Relaxed structures from a DFT study of these cases:
- a 2-atom Ni cluster on bare ZrN(100)
- a single Ni adatom on bare ZrN(100)
- a 3-atom Ni cluster on bare ZrN(100)
- a 4-atom Ni cluster on bare ZrN(100)
- a 5-atom Ni cluster on bare ZrN(100)
- a 6-atom Ni cluster on bare ZrN(100)

They can include metastable forms and reference structures, such as a clean host or a free molecule. Learned potentials proposed many of the starting structures, and made any amorphous part.

A slab (N52Ni5Zr52, net moment 0.7 μB), relaxed in RPBE with the first 52 atoms held:
109
Lattice="11.6696 0 0 0 11.6696 0 0 0 25.4" pbc="T T F"
N 0 0 2
Zr 2.244 0.449 2
N 4.488 0.898 2
Zr 6.732 1.346 2
N 8.977 1.795 2
Zr 11.221 2.244 2
N 1.795 2.693 2
Zr 4.04 3.142 2
N 6.284 3.591 2
Zr 8.528 4.04 2
N 10.772 4.488 2
Zr 1.346 4.937 2
N 3.591 5.386 2
Zr 5.835 5.835 2
N 8.079 6.284 2
Zr 10.323 6.732 2
N 0.898 7.181 2
Zr 3.142 7.63 2
N 5.386 8.079 2
Zr 7.63 8.528 2
N 9.874 8.977 2
Zr 0.449 9.425 2
N 2.693 9.874 2
Zr 4.937 10.323 2
N 7.181 10.772 2
Zr 9.425 11.221 2
Zr 0 0 4.289
N 2.244 0.449 4.289
Zr 4.488 0.898 4.289
N 6.732 1.346 4.289
Zr 8.977 1.795 4.289
N 11.221 2.244 4.289
Zr 1.795 2.693 4.289
N 4.04 3.142 4.289
Zr 6.284 3.591 4.289
N 8.528 4.04 4.289
Zr 10.772 4.488 4.289
N 1.346 4.937 4.289
Zr 3.591 5.386 4.289
N 5.835 5.835 4.289
Zr 8.079 6.284 4.289
N 10.323 6.732 4.289
Zr 0.898 7.181 4.289
N 3.142 7.63 4.289
Zr 5.386 8.079 4.289
N 7.63 8.528 4.289
Zr 9.874 8.977 4.289
N 0.449 9.425 4.289
Zr 2.693 9.874 4.289
N 4.937 10.323 4.289
Zr 7.181 10.772 4.289
N 9.425 11.221 4.289
Zr 2.23 0.445 6.628
Zr 6.734 1.348 6.607
Zr 11.23 2.25 6.626
Zr 4.043 3.142 6.598
N 6.286 3.591 6.629
Zr 8.532 4.043 6.606
Zr 1.338 4.928 6.636
Zr 5.841 5.838 6.615
N 8.087 6.282 6.631
Zr 10.329 6.724 6.61
Zr 3.14 7.635 6.606
N 5.382 8.08 6.628
Zr 7.63 8.524 6.618
Zr 0.453 9.431 6.631
Zr 4.935 10.321 6.606
N 7.183 10.772 6.632
Zr 9.427 11.219 6.59
N 11.658 0 6.672
N 4.486 0.896 6.665
N 8.979 1.794 6.66
N 1.801 2.693 6.672
N 10.773 4.489 6.694
N 3.588 5.388 6.659
N 0.899 7.181 6.704
N 9.881 8.974 6.676
N 2.692 9.875 6.694
N 2.312 0.467 8.831
N 11.155 2.236 8.844
Zr 6.29 3.601 8.827
Zr 8.058 6.288 8.833
Zr 5.416 8.075 8.829
Zr 7.173 10.759 8.825
Zr 4.547 0.901 8.873
Zr 8.917 1.792 8.865
Zr 1.885 2.7 8.944
N 1.399 4.988 8.89
Zr 3.644 5.41 8.86
Zr 0.904 7.178 8.936
Zr 9.827 8.955 8.886
N 0.435 9.372 8.85
Zr 2.753 9.856 8.942
N 9.386 11.218 8.906
Zr 11.567 0.006 8.997
N 6.73 1.345 9.021
N 4.065 3.145 8.951
N 8.528 4.046 8.988
Zr 10.711 4.485 8.964
N 5.844 5.835 9.018
N 10.313 6.731 8.957
N 3.158 7.636 8.963
N 7.631 8.529 9.024
N 4.939 10.313 8.983
Ni 1.878 0.375 10.653
Ni 11.645 2.237 10.706
Ni 1.039 4.493 10.682
Ni 0.557 9.84 10.671
Ni 11.616 0.114 11.886

A slab (N52Ni5Zr52, net moment 1.5 μB), relaxed in RPBE with the first 52 atoms held:
109
Lattice="11.6696 0 0 0 11.6696 0 0 0 25.4" pbc="T T F"
N 0 0 2
Zr 2.244 0.449 2
N 4.488 0.898 2
Zr 6.732 1.346 2
N 8.977 1.795 2
Zr 11.221 2.244 2
N 1.795 2.693 2
Zr 4.04 3.142 2
N 6.284 3.591 2
Zr 8.528 4.04 2
N 10.772 4.488 2
Zr 1.346 4.937 2
N 3.591 5.386 2
Zr 5.835 5.835 2
N 8.079 6.284 2
Zr 10.323 6.732 2
N 0.898 7.181 2
Zr 3.142 7.63 2
N 5.386 8.079 2
Zr 7.63 8.528 2
N 9.874 8.977 2
Zr 0.449 9.425 2
N 2.693 9.874 2
Zr 4.937 10.323 2
N 7.181 10.772 2
Zr 9.425 11.221 2
Zr 0 0 4.289
N 2.244 0.449 4.289
Zr 4.488 0.898 4.289
N 6.732 1.346 4.289
Zr 8.977 1.795 4.289
N 11.221 2.244 4.289
Zr 1.795 2.693 4.289
N 4.04 3.142 4.289
Zr 6.284 3.591 4.289
N 8.528 4.04 4.289
Zr 10.772 4.488 4.289
N 1.346 4.937 4.289
Zr 3.591 5.386 4.289
N 5.835 5.835 4.289
Zr 8.079 6.284 4.289
N 10.323 6.732 4.289
Zr 0.898 7.181 4.289
N 3.142 7.63 4.289
Zr 5.386 8.079 4.289
N 7.63 8.528 4.289
Zr 9.874 8.977 4.289
N 0.449 9.425 4.289
Zr 2.693 9.874 4.289
N 4.937 10.323 4.289
Zr 7.181 10.772 4.289
N 9.425 11.221 4.289
Zr 2.246 0.451 6.604
Zr 6.731 1.353 6.609
Zr 11.222 2.248 6.614
N 1.795 2.69 6.634
Zr 4.036 3.143 6.614
Zr 8.53 4.038 6.604
N 10.769 4.488 6.634
Zr 1.347 4.937 6.621
N 3.594 5.386 6.634
Zr 5.833 5.837 6.604
Zr 10.327 6.731 6.614
N 0.898 7.184 6.634
Zr 3.14 7.627 6.614
Zr 7.632 8.521 6.609
Zr 0.447 9.423 6.604
Zr 4.93 10.322 6.609
N 7.181 10.772 6.632
Zr 9.432 11.222 6.609
N 0.001 0 6.681
N 4.487 0.898 6.691
N 8.977 1.796 6.691
N 6.284 3.592 6.681
N 8.079 6.283 6.681
N 5.386 8.078 6.691
N 9.875 8.977 6.691
N 2.692 9.875 6.681
N 6.721 1.401 8.819
Zr 1.785 2.712 8.834
Zr 10.791 4.499 8.834
Zr 3.571 5.375 8.834
Zr 0.908 7.162 8.834
N 7.642 8.473 8.819
N 4.882 10.312 8.819
N 9.48 11.232 8.82
Zr 0.022 0.014 8.887
Zr 4.446 0.925 8.945
Zr 9.004 1.838 8.945
Zr 6.27 3.613 8.887
Zr 8.093 6.261 8.887
Zr 5.358 8.036 8.945
Zr 9.917 8.949 8.945
Zr 2.671 9.86 8.887
Zr 7.181 10.772 8.885
N 2.239 0.454 8.985
N 11.224 2.251 8.992
N 4.033 3.145 8.992
N 8.533 4.045 8.985
N 1.347 4.937 9.021
N 5.83 5.83 8.985
N 10.33 6.729 8.992
N 3.139 7.623 8.992
N 0.454 9.421 8.985
Ni 6.812 0.941 10.661
Ni 7.55 8.933 10.661
Ni 5.342 10.402 10.66
Ni 9.019 11.142 10.662
Ni 7.181 10.771 12.142

A slab (N52Ni6Zr52, net moment 2.7 μB), relaxed in r2SCAN+rVV10 with the first 52 atoms held:
110
Lattice="11.6696 0 0 0 11.6696 0 0 0 25.4" pbc="T T F"
N 0 0 2
Zr 2.244 0.449 2
N 4.488 0.898 2
Zr 6.732 1.346 2
N 8.977 1.795 2
Zr 11.221 2.244 2
N 1.795 2.693 2
Zr 4.04 3.142 2
N 6.284 3.591 2
Zr 8.528 4.04 2
N 10.772 4.488 2
Zr 1.346 4.937 2
N 3.591 5.386 2
Zr 5.835 5.835 2
N 8.079 6.284 2
Zr 10.323 6.732 2
N 0.898 7.181 2
Zr 3.142 7.63 2
N 5.386 8.079 2
Zr 7.63 8.528 2
N 9.874 8.977 2
Zr 0.449 9.425 2
N 2.693 9.874 2
Zr 4.937 10.323 2
N 7.181 10.772 2
Zr 9.425 11.221 2
Zr 0 0 4.289
N 2.244 0.449 4.289
Zr 4.488 0.898 4.289
N 6.732 1.346 4.289
Zr 8.977 1.795 4.289
N 11.221 2.244 4.289
Zr 1.795 2.693 4.289
N 4.04 3.142 4.289
Zr 6.284 3.591 4.289
N 8.528 4.04 4.289
Zr 10.772 4.488 4.289
N 1.346 4.937 4.289
Zr 3.591 5.386 4.289
N 5.835 5.835 4.289
Zr 8.079 6.284 4.289
N 10.323 6.732 4.289
Zr 0.898 7.181 4.289
N 3.142 7.63 4.289
Zr 5.386 8.079 4.289
N 7.63 8.528 4.289
Zr 9.874 8.977 4.289
N 0.449 9.425 4.289
Zr 2.693 9.874 4.289
N 4.937 10.323 4.289
Zr 7.181 10.772 4.289
N 9.425 11.221 4.289
N 0.004 0 6.614
Zr 2.254 0.449 6.561
N 4.481 0.9 6.638
Zr 6.728 1.349 6.585
N 8.979 1.794 6.644
Zr 11.217 2.247 6.562
N 1.794 2.692 6.649
Zr 4.041 3.141 6.572
N 6.279 3.601 6.64
Zr 8.521 4.026 6.604
N 10.764 4.482 6.644
Zr 1.343 4.941 6.57
N 3.59 5.385 6.648
Zr 5.836 5.833 6.563
N 8.077 6.278 6.646
Zr 10.33 6.728 6.577
N 0.902 7.175 6.605
Zr 3.138 7.633 6.574
Zr 7.633 8.526 6.567
N 9.874 8.978 6.604
Zr 0.456 9.414 6.576
N 2.704 9.879 6.64
Zr 4.944 10.338 6.603
N 7.183 10.769 6.642
Zr 9.419 11.221 6.56
N 5.387 8.083 6.65
N 6.742 1.339 8.698
N 4.001 3.169 8.713
N 2.22 0.44 8.837
Zr 1.767 2.695 8.849
N 8.56 4.067 8.825
Zr 10.782 4.495 8.821
Zr 3.567 5.411 8.849
N 5.828 5.867 8.84
Zr 8.092 6.313 8.818
Zr 0.89 7.184 8.776
Zr 5.388 8.07 8.822
Zr 9.902 8.966 8.768
Zr 2.666 9.859 8.817
N 4.922 10.285 8.824
Zr 0.013 11.651 8.767
Zr 4.43 0.908 8.941
Zr 9.021 1.745 8.886
N 11.232 2.228 8.887
Zr 6.252 3.647 8.943
N 1.33 4.944 8.888
N 10.328 6.726 8.915
N 3.143 7.631 8.911
N 7.648 8.522 8.892
N 0.454 9.421 8.927
Zr 7.244 10.745 8.883
N 9.451 11.201 8.87
Ni 4.116 3.089 10.547
Ni 6.806 1.3 10.561
Ni 8.136 3.538 10.595
Ni 5.248 10.879 10.594
Ni 4.804 1.227 11.739
Ni 6.101 3.173 11.738

A slab (N52Ni6Zr52, net moment 2.6 μB), relaxed in r2SCAN+rVV10 with the first 52 atoms held:
110
Lattice="11.6696 0 0 0 11.6696 0 0 0 25.4" pbc="T T F"
N 0 0 2
Zr 2.244 0.449 2
N 4.488 0.898 2
Zr 6.732 1.346 2
N 8.977 1.795 2
Zr 11.221 2.244 2
N 1.795 2.693 2
Zr 4.04 3.142 2
N 6.284 3.591 2
Zr 8.528 4.04 2
N 10.772 4.488 2
Zr 1.346 4.937 2
N 3.591 5.386 2
Zr 5.835 5.835 2
N 8.079 6.284 2
Zr 10.323 6.732 2
N 0.898 7.181 2
Zr 3.142 7.63 2
N 5.386 8.079 2
Zr 7.63 8.528 2
N 9.874 8.977 2
Zr 0.449 9.425 2
N 2.693 9.874 2
Zr 4.937 10.323 2
N 7.181 10.772 2
Zr 9.425 11.221 2
Zr 0 0 4.289
N 2.244 0.449 4.289
Zr 4.488 0.898 4.289
N 6.732 1.346 4.289
Zr 8.977 1.795 4.289
N 11.221 2.244 4.289
Zr 1.795 2.693 4.289
N 4.04 3.142 4.289
Zr 6.284 3.591 4.289
N 8.528 4.04 4.289
Zr 10.772 4.488 4.289
N 1.346 4.937 4.289
Zr 3.591 5.386 4.289
N 5.835 5.835 4.289
Zr 8.079 6.284 4.289
N 10.323 6.732 4.289
Zr 0.898 7.181 4.289
N 3.142 7.63 4.289
Zr 5.386 8.079 4.289
N 7.63 8.528 4.289
Zr 9.874 8.977 4.289
N 0.449 9.425 4.289
Zr 2.693 9.874 4.289
N 4.937 10.323 4.289
Zr 7.181 10.772 4.289
N 9.425 11.221 4.289
Zr 2.244 0.455 6.566
Zr 6.731 1.356 6.574
N 8.972 1.803 6.616
Zr 11.216 2.24 6.571
N 1.795 2.691 6.649
Zr 4.045 3.134 6.577
Zr 8.515 4.037 6.57
Zr 1.346 4.935 6.588
N 3.593 5.385 6.602
Zr 5.845 5.834 6.577
Zr 10.325 6.735 6.572
Zr 3.144 7.63 6.589
Zr 7.63 8.528 6.57
N 9.872 8.971 6.611
Zr 0.445 9.421 6.575
Zr 4.941 10.327 6.567
N 7.176 10.777 6.612
Zr 9.423 11.221 6.583
N 0.006 11.667 6.607
N 4.489 0.898 6.662
N 6.287 3.591 6.664
N 10.768 4.489 6.652
N 8.081 6.284 6.661
N 0.898 7.179 6.662
N 5.386 8.082 6.651
N 2.693 9.875 6.651
N 4.057 3.112 8.723
N 5.87 5.834 8.723
Zr 8.988 1.776 8.781
Zr 10.75 4.479 8.824
N 1.287 4.918 8.762
N 3.135 7.69 8.762
Zr 9.865 8.995 8.777
Zr 2.68 9.893 8.822
Zr 7.201 10.788 8.775
Zr 11.647 11.655 8.772
N 2.229 0.433 8.876
Zr 4.495 0.888 8.86
N 6.739 1.343 8.882
N 11.214 2.234 8.904
Zr 1.752 2.647 8.892
N 8.535 4.038 8.878
Zr 3.612 5.372 8.852
Zr 8.09 6.297 8.858
N 10.318 6.736 8.902
Zr 0.872 7.198 8.897
Zr 5.412 8.134 8.894
N 7.64 8.549 8.88
N 0.444 9.424 8.902
N 4.942 10.338 8.902
N 9.423 11.22 8.932
Zr 6.326 3.566 8.979
Ni 3.826 3.286 10.559
Ni 1.818 4.983 10.559
Ni 5.624 5.975 10.558
Ni 3.266 7.174 10.558
Ni 5.75 3.942 11.684
Ni 3.812 5.242 11.757

A slab (N52Ni6Zr52, net moment 2.6 μB), relaxed in r2SCAN+rVV10 with the first 52 atoms held:
110
Lattice="11.6696 0 0 0 11.6696 0 0 0 25.4" pbc="T T F"
N 0 0 2
Zr 2.244 0.449 2
N 4.488 0.898 2
Zr 6.732 1.346 2
N 8.977 1.795 2
Zr 11.221 2.244 2
N 1.795 2.693 2
Zr 4.04 3.142 2
N 6.284 3.591 2
Zr 8.528 4.04 2
N 10.772 4.488 2
Zr 1.346 4.937 2
N 3.591 5.386 2
Zr 5.835 5.835 2
N 8.079 6.284 2
Zr 10.323 6.732 2
N 0.898 7.181 2
Zr 3.142 7.63 2
N 5.386 8.079 2
Zr 7.63 8.528 2
N 9.874 8.977 2
Zr 0.449 9.425 2
N 2.693 9.874 2
Zr 4.937 10.323 2
N 7.181 10.772 2
Zr 9.425 11.221 2
Zr 0 0 4.289
N 2.244 0.449 4.289
Zr 4.488 0.898 4.289
N 6.732 1.346 4.289
Zr 8.977 1.795 4.289
N 11.221 2.244 4.289
Zr 1.795 2.693 4.289
N 4.04 3.142 4.289
Zr 6.284 3.591 4.289
N 8.528 4.04 4.289
Zr 10.772 4.488 4.289
N 1.346 4.937 4.289
Zr 3.591 5.386 4.289
N 5.835 5.835 4.289
Zr 8.079 6.284 4.289
N 10.323 6.732 4.289
Zr 0.898 7.181 4.289
N 3.142 7.63 4.289
Zr 5.386 8.079 4.289
N 7.63 8.528 4.289
Zr 9.874 8.977 4.289
N 0.449 9.425 4.289
Zr 2.693 9.874 4.289
N 4.937 10.323 4.289
Zr 7.181 10.772 4.289
N 9.425 11.221 4.289
Zr 2.25 0.45 6.56
Zr 6.725 1.335 6.608
Zr 11.221 2.248 6.581
N 1.802 2.69 6.602
Zr 4.042 3.143 6.569
Zr 8.525 4.038 6.569
N 10.766 4.491 6.602
Zr 1.346 4.934 6.581
Zr 5.842 5.846 6.608
Zr 10.317 6.731 6.56
N 0.899 7.183 6.616
Zr 3.146 7.636 6.553
N 5.376 8.079 6.636
Zr 7.624 8.522 6.577
Zr 0.449 9.425 6.561
Zr 4.943 10.329 6.577
N 7.191 10.771 6.636
Zr 9.421 11.215 6.553
N 11.668 11.667 6.616
N 4.487 0.904 6.652
N 8.97 1.79 6.654
N 6.284 3.591 6.681
N 3.597 5.391 6.654
N 8.081 6.278 6.652
N 9.877 8.976 6.656
N 2.691 9.874 6.656
N 7.672 8.534 8.713
N 4.895 10.317 8.713
Zr 0.003 0.012 8.778
N 6.741 1.401 8.818
Zr 9.017 1.801 8.839
Zr 1.764 2.706 8.775
Zr 10.804 4.475 8.775
Zr 3.55 5.38 8.839
N 5.826 5.781 8.818
Zr 0.895 7.17 8.778
N 3.109 7.638 8.829
N 9.459 11.213 8.829
N 2.228 0.466 8.88
Zr 4.419 0.918 8.896
N 11.218 2.236 8.946
N 4.028 3.146 8.884
Zr 6.284 3.591 8.883
N 8.54 4.035 8.884
N 1.349 4.946 8.946
Zr 8.148 6.263 8.896
N 10.339 6.715 8.88
Zr 5.304 8.098 8.941
Zr 9.917 8.972 8.863
N 0.449 9.425 8.925
Zr 2.65 9.879 8.863
Zr 7.263 10.752 8.941
Ni 6.53 0.802 10.585
Ni 6.037 6.379 10.585
Ni 7.527 8.376 10.55
Ni 5.042 10.475 10.55
Ni 5.561 8.455 11.659
Ni 7.006 10.395 11.659

A slab (N52Ni6Zr52, net moment 2.3 μB), relaxed in r2SCAN+rVV10 with the first 52 atoms held:
110
Lattice="11.6696 0 0 0 11.6696 0 0 0 25.4" pbc="T T F"
N 0 0 2
Zr 2.244 0.449 2
N 4.488 0.898 2
Zr 6.732 1.346 2
N 8.977 1.795 2
Zr 11.221 2.244 2
N 1.795 2.693 2
Zr 4.04 3.142 2
N 6.284 3.591 2
Zr 8.528 4.04 2
N 10.772 4.488 2
Zr 1.346 4.937 2
N 3.591 5.386 2
Zr 5.835 5.835 2
N 8.079 6.284 2
Zr 10.323 6.732 2
N 0.898 7.181 2
Zr 3.142 7.63 2
N 5.386 8.079 2
Zr 7.63 8.528 2
N 9.874 8.977 2
Zr 0.449 9.425 2
N 2.693 9.874 2
Zr 4.937 10.323 2
N 7.181 10.772 2
Zr 9.425 11.221 2
Zr 0 0 4.289
N 2.244 0.449 4.289
Zr 4.488 0.898 4.289
N 6.732 1.346 4.289
Zr 8.977 1.795 4.289
N 11.221 2.244 4.289
Zr 1.795 2.693 4.289
N 4.04 3.142 4.289
Zr 6.284 3.591 4.289
N 8.528 4.04 4.289
Zr 10.772 4.488 4.289
N 1.346 4.937 4.289
Zr 3.591 5.386 4.289
N 5.835 5.835 4.289
Zr 8.079 6.284 4.289
N 10.323 6.732 4.289
Zr 0.898 7.181 4.289
N 3.142 7.63 4.289
Zr 5.386 8.079 4.289
N 7.63 8.528 4.289
Zr 9.874 8.977 4.289
N 0.449 9.425 4.289
Zr 2.693 9.874 4.289
N 4.937 10.323 4.289
Zr 7.181 10.772 4.289
N 9.425 11.221 4.289
Zr 2.238 0.451 6.571
N 4.486 0.891 6.607
Zr 6.731 1.349 6.567
Zr 11.221 2.242 6.568
N 1.789 2.697 6.612
Zr 4.041 3.143 6.587
N 6.292 3.596 6.616
Zr 8.527 4.053 6.566
Zr 1.343 4.942 6.566
N 3.596 5.392 6.614
Zr 5.848 5.84 6.571
Zr 10.32 6.726 6.571
Zr 3.145 7.628 6.563
Zr 7.626 8.522 6.572
N 9.873 8.975 6.611
Zr 0.445 9.42 6.585
Zr 4.945 10.321 6.561
Zr 9.424 11.218 6.585
N 11.668 -0.001 6.668
N 8.976 1.801 6.657
N 10.773 4.486 6.667
N 8.077 6.278 6.667
N 0.901 7.179 6.655
N 5.386 8.079 6.667
N 2.695 9.874 6.655
N 7.178 10.773 6.655
N 10.321 6.703 8.712
N 7.606 8.509 8.712
Zr 4.472 0.926 8.776
Zr 8.967 1.816 8.836
Zr 1.817 2.701 8.781
Zr 6.261 3.578 8.784
Zr 3.609 5.363 8.78
N 0.505 9.432 8.75
Zr 2.709 9.89 8.833
N 9.405 11.276 8.75
Zr 0.016 0.026 8.913
N 2.24 0.452 8.908
N 6.723 1.352 8.91
N 11.223 2.251 8.904
N 8.527 4.033 8.88
Zr 10.788 4.479 8.871
N 1.369 4.928 8.877
N 5.834 5.831 8.887
Zr 0.952 7.157 8.912
N 3.157 7.627 8.905
Zr 5.377 8.072 8.873
Zr 9.859 8.953 8.877
N 4.918 10.337 8.871
Zr 7.136 10.812 8.912
N 4.039 3.145 8.95
Zr 8.054 6.239 9.003
Ni 7.721 8.747 10.55
Ni 10.487 6.898 10.55
Ni 0.034 9.303 10.551
Ni 9.466 10.792 10.551
Ni 8.456 6.855 11.674
Ni 9.737 8.77 11.694

A slab (N52Ni6Zr52, net moment 1.7 μB), relaxed in r2SCAN+rVV10 with the first 52 atoms held:
110
Lattice="11.6696 0 0 0 11.6696 0 0 0 25.4" pbc="T T F"
N 0 0 2
Zr 2.244 0.449 2
N 4.488 0.898 2
Zr 6.732 1.346 2
N 8.977 1.795 2
Zr 11.221 2.244 2
N 1.795 2.693 2
Zr 4.04 3.142 2
N 6.284 3.591 2
Zr 8.528 4.04 2
N 10.772 4.488 2
Zr 1.346 4.937 2
N 3.591 5.386 2
Zr 5.835 5.835 2
N 8.079 6.284 2
Zr 10.323 6.732 2
N 0.898 7.181 2
Zr 3.142 7.63 2
N 5.386 8.079 2
Zr 7.63 8.528 2
N 9.874 8.977 2
Zr 0.449 9.425 2
N 2.693 9.874 2
Zr 4.937 10.323 2
N 7.181 10.772 2
Zr 9.425 11.221 2
Zr 0 0 4.289
N 2.244 0.449 4.289
Zr 4.488 0.898 4.289
N 6.732 1.346 4.289
Zr 8.977 1.795 4.289
N 11.221 2.244 4.289
Zr 1.795 2.693 4.289
N 4.04 3.142 4.289
Zr 6.284 3.591 4.289
N 8.528 4.04 4.289
Zr 10.772 4.488 4.289
N 1.346 4.937 4.289
Zr 3.591 5.386 4.289
N 5.835 5.835 4.289
Zr 8.079 6.284 4.289
N 10.323 6.732 4.289
Zr 0.898 7.181 4.289
N 3.142 7.63 4.289
Zr 5.386 8.079 4.289
N 7.63 8.528 4.289
Zr 9.874 8.977 4.289
N 0.449 9.425 4.289
Zr 2.693 9.874 4.289
N 4.937 10.323 4.289
Zr 7.181 10.772 4.289
N 9.425 11.221 4.289
N 0.002 0.003 6.611
Zr 2.239 0.452 6.566
N 4.487 0.895 6.642
Zr 6.735 1.34 6.559
N 8.979 1.803 6.632
Zr 11.222 2.246 6.571
Zr 4.036 3.14 6.573
N 6.284 3.583 6.627
Zr 8.523 4.044 6.597
Zr 1.344 4.94 6.593
N 3.595 5.389 6.605
Zr 5.849 5.833 6.576
Zr 10.322 6.728 6.568
Zr 3.136 7.636 6.572
Zr 7.629 8.528 6.564
N 9.873 8.971 6.609
Zr 0.449 9.426 6.567
N 2.692 9.876 6.648
Zr 4.936 10.32 6.562
N 7.176 10.769 6.608
Zr 9.427 11.222 6.576
N 1.795 2.695 6.661
N 10.77 4.488 6.671
N 8.084 6.286 6.652
N 0.893 7.18 6.651
N 5.383 8.079 6.662
N 5.841 5.884 8.75
N 3.152 7.694 8.737
Zr 4.488 0.861 8.819
Zr 8.993 1.75 8.81
N 4.053 3.077 8.753
N 8.573 3.995 8.816
N 1.287 4.923 8.783
Zr 9.868 9.005 8.772
Zr 2.677 9.89 8.834
Zr 7.191 10.773 8.771
Zr 11.66 11.66 8.774
N 2.234 0.442 8.899
N 6.734 1.317 8.87
N 11.226 2.236 8.891
Zr 1.786 2.665 8.891
Zr 6.282 3.502 8.875
Zr 10.767 4.479 8.874
Zr 3.629 5.412 8.86
Zr 8.083 6.344 8.885
N 10.321 6.753 8.875
Zr 0.85 7.215 8.885
Zr 5.4 8.124 8.871
N 7.632 8.534 8.902
N 0.433 9.432 8.887
N 4.937 10.328 8.897
N 9.425 11.218 8.932
Ni 3.017 7.296 10.528
Ni 3.974 3.527 10.552
Ni 8.045 4.355 10.554
Ni 1.819 5.074 10.566
Ni 5.855 5.422 10.602
Ni 3.846 5.531 11.73

A slab (N52Ni6Zr52, net moment 1.5 μB), relaxed in r2SCAN+rVV10 with the first 52 atoms held:
110
Lattice="11.6696 0 0 0 11.6696 0 0 0 25.4" pbc="T T F"
N 0 0 2
Zr 2.244 0.449 2
N 4.488 0.898 2
Zr 6.732 1.346 2
N 8.977 1.795 2
Zr 11.221 2.244 2
N 1.795 2.693 2
Zr 4.04 3.142 2
N 6.284 3.591 2
Zr 8.528 4.04 2
N 10.772 4.488 2
Zr 1.346 4.937 2
N 3.591 5.386 2
Zr 5.835 5.835 2
N 8.079 6.284 2
Zr 10.323 6.732 2
N 0.898 7.181 2
Zr 3.142 7.63 2
N 5.386 8.079 2
Zr 7.63 8.528 2
N 9.874 8.977 2
Zr 0.449 9.425 2
N 2.693 9.874 2
Zr 4.937 10.323 2
N 7.181 10.772 2
Zr 9.425 11.221 2
Zr 0 0 4.289
N 2.244 0.449 4.289
Zr 4.488 0.898 4.289
N 6.732 1.346 4.289
Zr 8.977 1.795 4.289
N 11.221 2.244 4.289
Zr 1.795 2.693 4.289
N 4.04 3.142 4.289
Zr 6.284 3.591 4.289
N 8.528 4.04 4.289
Zr 10.772 4.488 4.289
N 1.346 4.937 4.289
Zr 3.591 5.386 4.289
N 5.835 5.835 4.289
Zr 8.079 6.284 4.289
N 10.323 6.732 4.289
Zr 0.898 7.181 4.289
N 3.142 7.63 4.289
Zr 5.386 8.079 4.289
N 7.63 8.528 4.289
Zr 9.874 8.977 4.289
N 0.449 9.425 4.289
Zr 2.693 9.874 4.289
N 4.937 10.323 4.289
Zr 7.181 10.772 4.289
N 9.425 11.221 4.289
N 0.002 0.002 6.611
Zr 2.24 0.453 6.563
N 4.485 0.894 6.645
Zr 6.734 1.341 6.558
N 8.979 1.801 6.634
Zr 11.225 2.248 6.567
Zr 4.036 3.145 6.573
N 6.284 3.582 6.635
Zr 8.521 4.046 6.598
Zr 1.346 4.941 6.593
N 3.594 5.39 6.613
Zr 5.848 5.831 6.578
Zr 10.321 6.725 6.566
Zr 3.137 7.631 6.571
Zr 7.628 8.526 6.561
N 9.874 8.97 6.607
Zr 0.449 9.424 6.564
Zr 4.936 10.321 6.56
N 7.175 10.768 6.604
Zr 9.425 11.22 6.583
N 1.795 2.694 6.668
N 10.769 4.486 6.676
N 8.085 6.287 6.659
N 0.893 7.182 6.657
N 5.385 8.083 6.669
N 2.691 9.876 6.653
N 5.84 5.887 8.746
N 3.153 7.693 8.731
Zr 4.488 0.859 8.827
Zr 8.994 1.744 8.817
N 4.054 3.076 8.752
N 8.578 3.991 8.808
N 1.282 4.921 8.779
Zr 9.865 9.012 8.777
Zr 2.674 9.888 8.844
Zr 7.195 10.774 8.776
Zr 11.656 11.656 8.779
N 2.233 0.442 8.902
N 6.733 1.32 8.876
N 11.229 2.24 8.893
Zr 1.789 2.664 8.903
Zr 6.282 3.496 8.888
Zr 10.766 4.475 8.881
Zr 3.63 5.415 8.883
Zr 8.083 6.349 8.901
N 10.32 6.748 8.876
Zr 0.845 7.217 8.895
Zr 5.399 8.13 8.884
N 7.631 8.528 8.909
N 0.432 9.432 8.892
N 4.934 10.325 8.905
N 9.425 11.22 8.956
Ni 8.057 4.354 10.547
Ni 2.993 7.32 10.529
Ni 3.966 3.515 10.556
Ni 1.814 5.076 10.568
Ni 5.872 5.419 10.6
Ni 3.851 5.548 11.7
